Relaxed structures from a DFT study of interstitial O in amorphous In-Ga oxide (In:Ga = 2:1)

They can include metastable forms and reference structures, such as a clean host or a free molecule. Learned potentials proposed many of the starting structures, and made any amorphous part.

A periodic cell (Ga24In48O109), relaxed in r2SCAN:
181
Lattice="13.1881 0 0 0 13.1881 0 0 0 13.1881" pbc="T T T"
O 0.971 4.636 0.042
In 2.502 0.912 0.22
In 8.302 0.97 0.227
O 11.964 10.562 0.311
O 7.505 7.335 0.409
O 1.187 9.111 0.364
In 0.765 11.278 0.36
O 2.761 11.97 0.378
O 10.235 12.845 0.47
O 10.505 8.16 0.61
Ga 4.395 11.164 0.676
O 3.615 3.494 0.907
Ga 0.616 6.536 0.892
O 2.438 6.746 0.944
Ga 8.761 8.524 0.986
O 8.179 10.267 0.981
In 11.855 0.882 1.067
In 9.962 4.053 1.134
O 0.71 0.359 1.276
O 6.352 1.972 1.337
O 11.798 2.981 1.333
O 0.352 8.476 1.4
O 7.573 4.778 1.497
Ga 0.153 3.884 1.555
Ga 11.701 9.282 1.572
O 9.003 2.354 1.871
O 5.581 8.425 1.887
O 7.742 12.975 1.898
O 3.577 0.84 2.078
O 12.906 5.647 2.222
In 9.431 11.839 2.188
O 5.154 11.362 2.345
In 5.749 0.223 2.444
In 6.816 6.646 2.421
Ga 7.125 3.246 2.452
In 3.605 7.572 2.503
O 4.783 5.914 2.556
O 0.6 11.147 2.614
O 10.099 5.315 2.817
O 8.312 8.235 2.788
In 6.763 10.017 2.814
O 1.299 3.485 2.887
O 2.954 9.464 2.93
O 10.886 10.432 2.872
O 10.966 0.176 2.981
In 3.371 2.85 2.972
In 1.915 12.979 3.107
O 11.839 8.115 3.207
O 5.423 3.421 3.445
Ga 11.508 6.271 3.54
In 0.914 9.172 3.522
In 9.737 1.761 3.736
O 8.45 10.783 3.874
O 1.852 7.228 3.999
In 9.861 8.864 4.043
In 12.196 11.885 4.027
O 7.973 3.101 4.168
In 1.283 5.151 4.21
Ga 5.005 5.199 4.293
O 6.984 5.801 4.284
Ga 3.856 10.232 4.334
O 0.396 0.135 4.525
O 5.716 0.631 4.46
O 2.647 1.454 4.512
O 3.078 11.864 4.547
O 3.201 4.421 4.583
In 8.949 5.008 4.638
O 5.612 9.828 4.622
O 10.699 3.333 4.743
O 12.586 5.591 4.906
O 10.075 6.859 4.965
O 8.873 0.471 5.105
O 0.123 10.23 5.168
In 6.199 2.529 5.266
O 4.626 6.856 5.304
In 4.053 0.209 5.672
Ga 1.183 1.239 5.793
In 9.047 11.604 5.764
O 2.963 9.528 5.857
O 11.127 11.835 5.863
In 2.775 7.426 5.982
O 9.865 9.426 6.035
O 5.474 4.415 6.055
O 7.331 8.078 6.298
Ga 6.402 9.623 6.261
Ga 11.392 2.965 6.361
In 1.593 11.106 6.441
O 4.536 2.052 6.642
In 6.27 6.288 6.59
In 3.409 3.868 6.699
O 8.319 5.413 6.744
O 1.663 5.693 6.667
O 7.233 11.219 6.676
Ga 8.861 1.21 6.757
O 12.484 1.474 6.764
O 1.58 2.792 6.779
In 11.798 9.978 6.785
O 2.134 13.112 6.831
In 12.783 6.26 6.851
In 9.273 7.52 6.9
O 7.285 2.099 7.066
O 9.87 2.63 7.319
O 12.903 8.276 7.356
O 4.835 12.57 7.519
O 12.132 4.205 7.594
O 9.443 12.954 7.705
O 5.471 9.718 7.936
O 12.987 11.403 7.874
O 10.898 6.676 7.988
O 2.835 7.712 8.037
In 8.299 3.806 8.113
In 11.631 13.039 8.077
Ga 6.301 11.612 8.285
In 5.612 1.72 8.395
In 0.328 2.711 8.424
Ga 3.649 9.285 8.419
O 2.437 10.678 8.397
O 3.81 4.704 8.586
O 5.911 6.527 8.661
O 10.807 9.5 8.652
In 3.108 12.763 8.797
In 2.184 5.927 8.938
O 8.473 8.171 8.965
Ga 11.308 5.141 9.101
Ga 11.973 8.028 9.093
O 6.595 0.077 9.34
O 13.083 6.169 9.273
O 3.804 1.495 9.45
O 6.616 3.401 9.379
O 7.795 10.944 9.43
O 12.273 1.447 9.539
O 9.447 4.929 9.457
In 6.36 8.306 9.621
Ga 9.311 9.819 9.63
O 1.263 13.011 9.689
In 8.725 12.98 9.742
O 8.961 1.988 9.837
O 1.498 3.714 9.837
In 0.637 10.956 9.834
O 10.738 12.321 9.947
Ga 9.009 6.667 9.969
O 4.262 8.775 10.11
In 5.381 5.096 10.174
O 13.016 9.022 10.242
O 4.362 11.692 10.269
O 11.771 4.14 10.605
O 10.671 7.23 10.613
Ga 2.865 2.514 10.69
O 7.455 6.49 10.857
Ga 0.153 0.631 11.012
In 10.736 2.363 10.955
Ga 7.691 2.772 10.995
O 2.047 6.338 11.101
In 0.365 4.949 11.228
Ga 3.814 10.193 11.194
In 5.449 13.169 11.248
O 3.925 3.898 11.349
O 1.986 10.135 11.286
In 1.2 8.217 11.541
O 6.617 9.202 11.478
O 9.55 10.051 11.452
O 1.488 1.763 11.749
O 13.072 12.025 11.667
O 8.466 12.694 11.798
O 6.724 1.492 11.899
O 6.608 4.074 11.862
In 10.906 11.662 11.967
O 4.056 1.269 12.118
O 11.938 1.228 12.167
O 4.943 6.273 12.179
In 7.628 10.848 12.156
O 9.151 2.805 12.381
Ga 10.968 6.99 12.406
O 12.82 6.826 12.484
In 7.796 5.512 12.657
O 9.918 5.543 12.848
In 5.237 2.812 12.927
In 3.24 5.239 12.907
In 5.578 8.086 12.887
O 4.141 9.601 12.926
O 5.812 11.887 12.852

A periodic cell (Ga24In48O109), relaxed in HSE06:
181
Lattice="13.1881 0 0 0 13.1881 0 0 0 13.1881" pbc="T T T"
O 0.974 4.642 0.024
In 2.514 0.843 0.205
In 8.316 0.969 0.22
O 11.97 10.549 0.313
O 7.497 7.309 0.423
O 1.156 9.106 0.37
In 0.753 11.278 0.392
O 2.764 11.928 0.371
O 10.25 12.835 0.446
O 10.487 8.163 0.588
Ga 4.412 11.147 0.666
O 3.68 3.565 0.929
Ga 0.616 6.54 0.885
O 2.436 6.748 0.93
Ga 8.747 8.506 0.991
O 8.177 10.25 0.975
In 11.862 0.879 1.054
In 9.986 4.033 1.155
O 0.709 0.327 1.27
O 11.824 2.972 1.337
O 6.339 1.975 1.366
O 0.357 8.485 1.395
Ga 0.167 3.898 1.547
O 7.548 4.78 1.508
Ga 11.69 9.265 1.567
O 9.015 2.351 1.873
O 5.584 8.427 1.864
O 7.755 12.979 1.877
O 3.552 0.859 2.07
O 12.9 5.652 2.205
In 9.435 11.834 2.163
O 5.188 11.375 2.321
In 6.798 6.644 2.428
In 5.769 0.225 2.455
Ga 7.101 3.259 2.466
In 3.598 7.595 2.464
O 4.769 5.958 2.611
O 0.601 11.146 2.628
O 10.104 5.279 2.834
O 8.304 8.231 2.792
In 6.764 10.009 2.806
O 1.331 3.537 2.871
O 2.969 9.473 2.926
O 10.876 10.427 2.854
O 10.962 0.173 2.959
In 3.379 2.868 2.968
In 1.916 13.007 3.123
O 11.796 8.1 3.187
O 5.408 3.438 3.47
Ga 11.5 6.26 3.541
In 0.941 9.197 3.53
In 9.731 1.752 3.733
O 8.443 10.789 3.845
O 1.862 7.25 3.995
In 9.865 8.854 4.029
In 12.196 11.888 4.009
O 7.962 3.1 4.165
In 1.298 5.181 4.207
Ga 4.998 5.215 4.328
O 6.979 5.802 4.281
Ga 3.86 10.248 4.332
O 0.39 0.142 4.522
O 5.704 0.656 4.456
O 2.641 1.467 4.516
O 3.117 11.893 4.514
O 3.192 4.432 4.618
In 8.927 5.005 4.635
O 5.612 9.819 4.614
O 10.688 3.299 4.757
O 12.605 5.613 4.897
O 10.056 6.838 4.959
O 8.882 0.478 5.117
O 0.129 10.235 5.168
In 6.199 2.538 5.277
O 4.63 6.844 5.375
In 4.052 0.222 5.673
In 9.04 11.606 5.724
Ga 1.184 1.235 5.803
O 2.933 9.544 5.823
O 11.102 11.791 5.801
In 2.78 7.445 5.982
O 9.856 9.399 6.013
O 5.478 4.41 6.074
O 7.315 8.061 6.337
Ga 6.408 9.615 6.252
Ga 11.382 2.949 6.374
In 1.574 11.101 6.455
In 6.262 6.274 6.636
O 7.243 11.214 6.649
O 4.543 2.053 6.655
In 3.412 3.859 6.714
O 8.302 5.399 6.745
O 1.646 5.742 6.678
Ga 8.867 1.202 6.774
O 12.483 1.471 6.784
O 1.589 2.779 6.799
In 12.774 6.27 6.846
In 11.773 9.989 6.772
O 2.137 13.094 6.819
In 9.267 7.507 6.883
O 7.286 2.087 7.07
O 9.859 2.631 7.331
O 12.865 8.284 7.339
O 4.838 12.581 7.521
O 12.128 4.205 7.587
O 9.482 12.96 7.719
O 5.479 9.737 7.92
O 12.958 11.407 7.875
O 10.889 6.68 7.98
O 2.849 7.746 8.03
In 8.294 3.801 8.115
In 11.647 13.059 8.134
Ga 6.319 11.62 8.257
In 5.617 1.706 8.401
In 0.325 2.732 8.424
Ga 3.668 9.309 8.424
O 2.44 10.686 8.385
O 3.777 4.729 8.584
O 10.783 9.507 8.637
O 5.919 6.508 8.703
In 3.107 12.767 8.801
In 2.178 5.975 8.92
O 8.465 8.159 8.975
Ga 11.309 5.146 9.094
Ga 11.953 8.043 9.071
O 13.08 6.167 9.248
O 6.596 0.071 9.342
O 6.62 3.39 9.383
O 9.45 4.931 9.434
O 7.807 10.956 9.395
O 3.81 1.491 9.458
O 12.295 1.464 9.548
In 6.368 8.296 9.628
Ga 9.292 9.81 9.62
O 1.252 12.987 9.678
In 0.643 10.949 9.831
In 8.733 12.974 9.753
O 8.972 1.977 9.863
O 1.487 3.682 9.861
Ga 9.01 6.657 9.971
O 10.75 12.368 9.987
O 4.306 8.813 10.098
In 5.372 5.079 10.191
O 12.997 9.028 10.223
O 4.315 11.726 10.302
O 11.771 4.149 10.602
O 10.666 7.215 10.618
Ga 2.866 2.508 10.696
O 7.483 6.472 10.889
Ga 0.161 0.622 11.016
In 10.746 2.367 10.964
Ga 7.692 2.762 11.005
O 2.014 6.358 11.073
In 0.372 4.947 11.21
O 1.986 10.088 11.248
Ga 3.805 10.199 11.196
In 5.46 13.17 11.255
O 3.919 3.894 11.352
O 9.552 10.079 11.43
In 1.152 8.217 11.536
O 6.665 9.179 11.479
O 13.088 12.018 11.68
O 1.52 1.71 11.755
O 8.425 12.693 11.796
O 6.724 1.496 11.92
O 6.609 4.07 11.871
In 10.929 11.64 11.966
O 4.079 1.266 12.145
O 4.916 6.29 12.148
O 11.961 1.253 12.169
In 7.637 10.842 12.165
O 9.157 2.793 12.385
Ga 10.96 6.971 12.409
O 12.812 6.829 12.488
In 7.814 5.489 12.674
O 5.81 11.858 12.822
In 5.241 2.811 12.944
In 3.243 5.244 12.9
O 9.926 5.523 12.882
In 5.597 8.078 12.865
O 4.163 9.589 12.912

A periodic cell (Ga24In48O109, charge -1, net moment 1 μB), relaxed in r2SCAN:
181
Lattice="13.1881 0 0 0 13.1881 0 0 0 13.1881" pbc="T T T"
In 2.457 0.845 0.2
In 8.29 0.962 0.245
O 2.424 7.176 0.277
O 7.512 7.375 0.326
O 11.911 10.634 0.379
In 0.744 11.183 0.399
O 2.824 11.934 0.386
O 10.197 12.892 0.519
O 10.538 8.176 0.566
Ga 4.501 11.216 0.737
O 3.721 3.67 0.924
Ga 8.789 8.539 0.928
O 8.197 10.287 0.942
In 11.858 0.892 1.069
In 10.009 4.051 1.105
Ga 0.667 6.935 1.092
O 0.682 0.294 1.21
O 11.833 2.986 1.236
O 6.353 1.975 1.331
Ga 0.172 3.982 1.392
O 7.523 4.802 1.431
O 0.348 8.743 1.481
Ga 11.721 9.262 1.605
O 8.994 2.385 1.831
O 5.638 8.467 1.787
O 12.647 5.686 1.856
O 7.783 13.018 1.983
O 3.552 0.882 2.061
In 3.64 7.676 2.079
In 9.453 11.81 2.208
Ga 7.084 3.296 2.426
In 6.814 6.654 2.361
O 5.23 11.395 2.399
In 5.771 0.265 2.488
O 4.773 6.015 2.513
O 0.679 11.233 2.637
O 1.849 6.64 2.672
O 8.306 8.236 2.738
O 1.258 3.525 2.774
O 9.98 5.275 2.81
In 6.785 9.989 2.832
In 3.329 2.895 2.916
O 10.932 10.438 2.943
O 10.96 0.174 3.001
O 2.972 9.351 3.037
In 1.929 12.994 3.115
O 11.622 8.016 3.189
O 5.385 3.455 3.415
Ga 11.485 6.17 3.359
In 0.905 9.247 3.499
In 9.64 1.71 3.692
O 8.46 10.742 3.892
O 7.912 3.084 4.141
In 1.295 5.189 4.113
In 9.838 8.796 4.064
In 12.185 11.917 4.077
Ga 4.956 5.267 4.247
O 6.932 5.825 4.252
Ga 3.861 10.197 4.387
O 0.369 0.207 4.477
O 5.713 0.632 4.5
O 2.66 1.462 4.523
O 3.169 4.426 4.545
O 3.141 11.864 4.493
O 1.185 7.47 4.631
O 10.599 3.263 4.717
In 8.882 4.988 4.651
O 12.514 5.39 4.724
O 5.617 9.764 4.659
O 9.973 6.803 5.033
O 8.833 0.413 5.099
O 0.101 10.308 5.173
In 6.144 2.548 5.255
O 4.555 6.835 5.371
In 4.045 0.163 5.696
Ga 1.187 1.209 5.787
In 8.995 11.547 5.8
O 5.41 4.397 6.011
O 3.015 9.58 5.954
O 11.09 11.824 5.952
In 2.735 7.479 6.072
O 9.846 9.398 6.071
Ga 11.363 2.905 6.298
Ga 6.276 9.55 6.356
O 7.222 8.032 6.517
In 1.573 11.03 6.546
In 3.352 3.813 6.632
In 12.743 6.235 6.602
Ga 8.813 1.209 6.721
O 12.438 1.414 6.744
O 4.508 2.003 6.67
O 1.643 5.628 6.675
In 6.167 6.225 6.669
O 7.163 11.127 6.716
O 1.558 2.709 6.818
O 8.22 5.367 6.77
In 11.82 9.886 6.776
O 2.12 13.047 6.827
In 9.244 7.459 6.923
O 7.246 2.097 7.061
O 9.852 2.6 7.306
O 13.005 8.189 7.254
O 12.149 4.15 7.483
O 4.787 12.453 7.558
O 9.338 12.949 7.699
O 10.973 6.623 7.9
O 12.983 11.332 7.89
In 11.559 12.92 7.97
In 8.314 3.785 8.144
O 2.963 7.602 8.111
O 5.418 9.645 8.179
Ga 6.288 11.549 8.333
In 5.592 1.716 8.414
In 0.229 2.611 8.422
O 3.837 4.605 8.52
O 2.383 10.602 8.527
Ga 3.575 9.194 8.708
O 11.048 9.406 8.722
In 2.142 5.771 8.828
O 5.886 6.538 8.757
In 3.069 12.694 8.829
O 8.712 8.195 8.933
Ga 11.377 5.08 8.987
Ga 12.184 7.893 9.071
O 13.101 6.069 9.248
O 6.52 0.013 9.381
O 6.607 3.382 9.379
O 9.523 4.933 9.431
O 7.832 10.897 9.44
O 12.155 1.266 9.492
O 3.852 1.379 9.544
In 6.687 8.278 9.535
Ga 9.601 10.056 9.635
O 1.23 12.899 9.713
In 8.659 12.985 9.728
O 8.93 1.965 9.823
O 1.477 3.578 9.779
O 10.547 11.921 9.804
In 0.549 10.861 9.903
Ga 9.238 6.71 9.979
O 0.234 8.807 10.097
In 5.298 5.057 10.152
O 11.852 4 10.454
O 3.55 8.782 10.514
O 4.116 11.7 10.487
O 10.897 7.184 10.62
Ga 2.821 2.468 10.67
In 10.707 2.357 10.944
O 2.133 6.087 10.933
O 7.669 6.633 10.855
Ga 0.087 0.552 10.976
Ga 7.673 2.769 11
In 0.354 4.923 11.208
In 5.351 0.002 11.269
O 3.939 3.819 11.311
O 6.412 9.296 11.301
In 1.61 8.038 11.478
O 9.537 9.982 11.501
Ga 3.47 10.338 11.516
O 12.896 11.975 11.584
O 1.467 1.635 11.696
O 6.636 4.12 11.827
O 8.551 12.669 11.792
O 6.721 1.475 11.896
O 1.646 10.138 11.892
In 10.809 11.681 12.027
O 11.866 1.161 12.131
O 4.947 6.258 12.09
In 7.615 10.814 12.073
O 4.054 1.298 12.221
O 9.138 2.817 12.351
Ga 11.139 6.976 12.44
O 12.99 6.861 12.507
In 7.875 5.54 12.604
In 5.576 8.092 12.739
In 3.171 5.238 12.79
O 10.005 5.544 12.818
O 5.88 11.907 12.848
In 5.246 2.867 12.932
O 1.119 4.422 13.067
O 4.152 9.615 13.094

A periodic cell (Ga24In48O109, charge -1, net moment 1 μB), relaxed in HSE06:
181
Lattice="13.1881 0 0 0 13.1881 0 0 0 13.1881" pbc="T T T"
In 2.475 0.803 0.18
In 8.319 0.959 0.236
O 2.415 7.17 0.286
O 7.499 7.358 0.334
O 2.858 11.911 0.34
O 11.928 10.623 0.38
In 0.739 11.203 0.414
O 10.523 8.189 0.545
O 10.224 12.882 0.507
Ga 4.537 11.208 0.723
O 3.76 3.716 0.925
Ga 8.776 8.522 0.935
O 8.204 10.272 0.936
In 11.872 0.891 1.051
In 10.027 4.032 1.117
Ga 0.669 6.951 1.113
O 0.681 0.255 1.166
O 11.854 2.98 1.24
O 6.338 1.979 1.359
Ga 0.187 3.986 1.375
O 7.501 4.804 1.439
O 0.335 8.742 1.537
Ga 11.71 9.256 1.611
O 9.007 2.379 1.83
O 5.635 8.466 1.776
O 12.672 5.681 1.869
O 3.513 0.901 2.049
O 7.808 13.023 1.959
In 3.635 7.684 2.07
In 9.465 11.807 2.195
Ga 7.061 3.31 2.438
In 6.789 6.651 2.361
O 5.282 11.413 2.369
In 5.813 0.266 2.505
O 4.759 6.045 2.55
O 0.708 11.253 2.643
O 1.854 6.665 2.7
O 8.284 8.234 2.74
O 1.283 3.548 2.755
O 9.993 5.235 2.826
In 6.786 9.975 2.831
In 3.335 2.907 2.905
O 10.936 10.443 2.944
O 10.963 0.174 2.988
O 3.003 9.367 3.027
In 1.941 13.01 3.126
O 11.546 7.992 3.158
O 5.368 3.468 3.433
Ga 11.483 6.156 3.355
In 0.952 9.294 3.505
In 9.646 1.711 3.688
O 8.457 10.746 3.875
O 7.903 3.086 4.137
In 1.296 5.197 4.096
In 9.819 8.784 4.059
In 12.185 11.928 4.078
O 6.922 5.819 4.241
Ga 4.943 5.278 4.269
Ga 3.869 10.213 4.392
O 0.372 0.215 4.468
O 5.711 0.66 4.497
O 2.666 1.466 4.527
O 3.207 11.897 4.452
O 3.153 4.431 4.566
In 8.857 4.993 4.646
O 1.209 7.505 4.606
O 10.599 3.237 4.73
O 12.534 5.428 4.728
O 5.621 9.768 4.668
O 9.931 6.794 5.036
O 8.844 0.417 5.098
O 0.099 10.325 5.173
In 6.14 2.564 5.262
O 4.553 6.83 5.41
In 4.052 0.174 5.699
Ga 1.201 1.2 5.784
In 8.994 11.55 5.776
O 2.974 9.598 5.921
O 11.078 11.813 5.942
O 5.4 4.399 6.021
In 2.737 7.494 6.069
O 9.841 9.389 6.051
Ga 11.349 2.888 6.314
Ga 6.287 9.544 6.361
O 7.208 8.018 6.537
In 3.347 3.807 6.641
In 12.745 6.232 6.618
In 1.547 11.022 6.575
Ga 8.803 1.206 6.722
O 4.512 2.006 6.679
O 1.633 5.666 6.688
In 6.156 6.217 6.695
O 7.175 11.12 6.712
O 12.429 1.405 6.755
O 1.559 2.696 6.822
O 8.194 5.352 6.771
In 11.802 9.888 6.766
O 2.126 13.025 6.813
In 9.236 7.452 6.92
O 7.237 2.088 7.061
O 12.972 8.194 7.243
O 9.829 2.603 7.307
O 12.144 4.135 7.49
O 4.796 12.466 7.567
O 9.345 12.96 7.703
O 10.97 6.614 7.891
O 12.96 11.326 7.894
In 11.553 12.922 7.977
In 8.302 3.784 8.143
O 2.973 7.632 8.1
O 5.426 9.649 8.189
Ga 6.301 11.547 8.328
In 5.594 1.694 8.414
In 0.231 2.61 8.412
O 3.808 4.624 8.518
O 2.384 10.607 8.524
Ga 3.58 9.21 8.732
O 11.022 9.397 8.704
In 2.145 5.817 8.82
O 5.888 6.518 8.781
In 3.073 12.691 8.836
O 8.705 8.159 8.922
Ga 11.377 5.08 8.985
Ga 12.176 7.899 9.059
O 13.102 6.072 9.23
O 6.521 0.005 9.393
O 6.609 3.362 9.383
O 9.524 4.926 9.41
O 7.85 10.907 9.424
O 12.17 1.272 9.487
O 3.849 1.379 9.536
In 6.704 8.247 9.541
Ga 9.61 10.086 9.628
O 1.23 12.876 9.707
In 8.665 12.985 9.735
O 8.941 1.952 9.846
O 1.461 3.554 9.786
O 10.548 11.926 9.798
In 0.538 10.861 9.903
Ga 9.246 6.694 9.975
O 0.225 8.816 10.088
In 5.29 5.036 10.158
O 11.84 4.022 10.469
O 3.507 8.813 10.529
O 4.084 11.718 10.514
O 10.899 7.164 10.623
Ga 2.821 2.465 10.663
In 10.717 2.364 10.945
O 2.11 6.103 10.922
O 7.695 6.615 10.873
Ga 0.091 0.549 10.969
Ga 7.676 2.755 11.011
In 0.364 4.911 11.187
O 3.932 3.817 11.308
O 6.454 9.268 11.297
In 5.359 13.185 11.278
In 1.579 8.042 11.487
O 9.549 9.995 11.487
Ga 3.426 10.361 11.547
O 12.877 11.977 11.566
O 1.497 1.594 11.688
O 6.639 4.111 11.834
O 8.561 12.657 11.791
O 6.734 1.466 11.92
O 1.611 10.127 11.927
In 10.817 11.662 12.029
O 11.888 1.191 12.125
O 4.928 6.269 12.066
In 7.633 10.804 12.073
O 4.079 1.299 12.23
O 9.149 2.807 12.351
Ga 11.137 6.969 12.445
O 12.987 6.875 12.528
In 7.882 5.528 12.617
In 5.579 8.088 12.724
In 3.168 5.244 12.777
O 5.899 11.88 12.813
In 5.251 2.865 12.943
O 10.004 5.537 12.853
O 1.121 4.413 13.041
O 4.173 9.612 13.083

A periodic cell (Ga24In48O109, charge -2), relaxed in r2SCAN:
181
Lattice="13.1881 0 0 0 13.1881 0 0 0 13.1881" pbc="T T T"
O 2.467 7.291 0.131
In 2.441 0.853 0.227
In 8.291 0.973 0.242
O 7.502 7.392 0.334
O 11.942 10.598 0.355
In 0.771 11.147 0.429
O 2.813 11.949 0.492
O 10.206 12.871 0.518
O 10.53 8.165 0.593
Ga 4.517 11.256 0.718
O 3.704 3.686 0.929
Ga 8.781 8.557 0.928
O 8.18 10.3 0.939
Ga 0.698 6.883 1.022
In 11.855 0.887 1.07
In 10.024 4.06 1.105
O 0.666 0.259 1.223
O 11.836 2.979 1.216
O 6.355 1.987 1.328
Ga 0.165 3.995 1.401
O 7.503 4.814 1.438
O 0.358 8.689 1.49
Ga 11.746 9.244 1.6
O 9.012 2.388 1.813
O 12.572 5.681 1.814
O 5.594 8.469 1.791
O 7.793 13.047 1.995
O 3.545 0.9 2.079
In 3.584 7.615 2.058
In 9.442 11.806 2.208
Ga 7.05 3.317 2.431
O 1.892 6.419 2.392
In 6.805 6.668 2.378
O 5.251 11.412 2.378
In 5.768 0.283 2.492
O 4.794 6.009 2.52
O 8.293 8.252 2.739
O 0.676 11.151 2.665
O 1.212 3.494 2.793
O 9.953 5.29 2.803
In 6.764 9.986 2.837
In 3.28 2.907 2.929
O 10.917 10.413 2.919
O 10.957 0.155 3.005
In 1.94 12.934 3.11
O 11.667 8.015 3.235
O 2.913 9.201 3.167
O 5.357 3.446 3.421
Ga 11.482 6.152 3.35
In 0.826 9.069 3.571
In 9.621 1.695 3.675
O 8.451 10.747 3.892
In 1.296 5.3 4.007
O 7.893 3.075 4.124
In 9.84 8.792 4.063
In 12.201 11.874 4.06
Ga 4.933 5.263 4.25
O 6.931 5.815 4.263
Ga 3.83 10.135 4.434
O 0.384 0.158 4.478
O 5.718 0.626 4.507
O 2.655 1.441 4.532
O 3.136 4.452 4.54
O 3.169 11.829 4.477
In 8.879 4.979 4.647
O 10.565 3.256 4.706
O 12.498 5.346 4.707
O 5.611 9.764 4.668
O 1.087 7.386 4.843
O 9.949 6.813 5.014
O 8.823 0.415 5.1
O 0.088 10.273 5.196
In 6.129 2.548 5.256
O 4.558 6.839 5.374
In 4.042 0.147 5.689
Ga 1.182 1.184 5.787
In 9.001 11.553 5.796
O 11.094 11.825 5.945
O 5.389 4.396 6.009
O 3.05 9.574 6.048
In 2.735 7.453 6.096
O 9.852 9.401 6.07
Ga 11.378 2.935 6.274
Ga 6.289 9.55 6.359
In 12.849 6.371 6.491
O 7.236 8.029 6.5
In 3.319 3.824 6.627
In 1.554 10.996 6.57
Ga 8.819 1.226 6.715
O 12.434 1.421 6.717
O 4.5 1.998 6.67
In 6.178 6.221 6.652
O 7.178 11.126 6.724
O 8.226 5.362 6.764
O 1.679 5.565 6.776
In 11.809 9.898 6.81
O 2.12 13.01 6.819
O 1.587 2.643 6.861
In 9.257 7.453 6.923
O 7.254 2.12 7.056
O 9.871 2.609 7.297
O 13.039 8.257 7.349
O 12.181 4.153 7.457
O 4.782 12.432 7.545
O 9.344 12.966 7.696
O 11.023 6.649 7.837
O 12.977 11.352 7.913
In 11.559 12.94 7.959
In 8.34 3.792 8.148
O 2.986 7.58 8.132
O 5.434 9.642 8.174
Ga 6.288 11.563 8.332
In 5.589 1.767 8.411
In 0.22 2.629 8.42
O 3.869 4.549 8.544
O 2.377 10.603 8.553
O 5.891 6.53 8.745
Ga 3.583 9.198 8.664
O 11.032 9.413 8.745
In 3.074 12.705 8.814
Ga 11.416 5.106 8.922
In 2.169 5.735 8.852
O 8.701 8.198 8.932
Ga 12.195 7.904 9.098
O 6.528 0.048 9.35
O 13.087 6.092 9.294
O 6.629 3.401 9.383
O 9.561 4.969 9.39
O 12.16 1.263 9.484
In 6.674 8.264 9.543
O 7.821 10.919 9.459
O 3.879 1.375 9.58
Ga 9.588 10.067 9.647
O 1.255 12.92 9.729
In 8.661 13.005 9.727
O 8.936 1.987 9.814
O 1.476 3.576 9.79
O 10.534 11.929 9.808
In 0.563 10.879 9.925
Ga 9.241 6.718 9.982
In 5.304 5.056 10.158
O 0.213 8.834 10.158
O 11.863 3.996 10.405
O 4.163 11.711 10.447
O 3.593 8.79 10.481
O 10.878 7.224 10.636
Ga 2.815 2.479 10.678
O 7.668 6.615 10.848
In 10.716 2.374 10.933
O 2.143 6.08 10.922
Ga 0.089 0.563 10.981
Ga 7.679 2.782 11.004
In 5.347 0.043 11.239
In 0.333 4.955 11.206
O 3.937 3.821 11.329
O 6.426 9.285 11.311
In 1.665 8.065 11.442
O 9.526 9.993 11.514
Ga 3.519 10.347 11.467
O 12.891 11.991 11.582
O 1.466 1.645 11.716
O 6.633 4.121 11.837
O 8.548 12.691 11.791
O 6.718 1.493 11.891
O 1.697 10.202 11.86
In 10.82 11.676 12.026
O 11.863 1.172 12.128
O 4.971 6.254 12.095
In 7.603 10.835 12.063
O 4.051 1.288 12.257
O 9.143 2.821 12.34
Ga 11.13 6.976 12.449
O 12.975 6.845 12.482
In 7.853 5.554 12.617
In 3.162 5.27 12.801
O 9.986 5.546 12.811
In 5.555 8.101 12.755
O 5.885 11.951 12.825
In 5.229 2.878 12.941
O 1.106 4.465 13.072
O 4.184 9.67 13.061
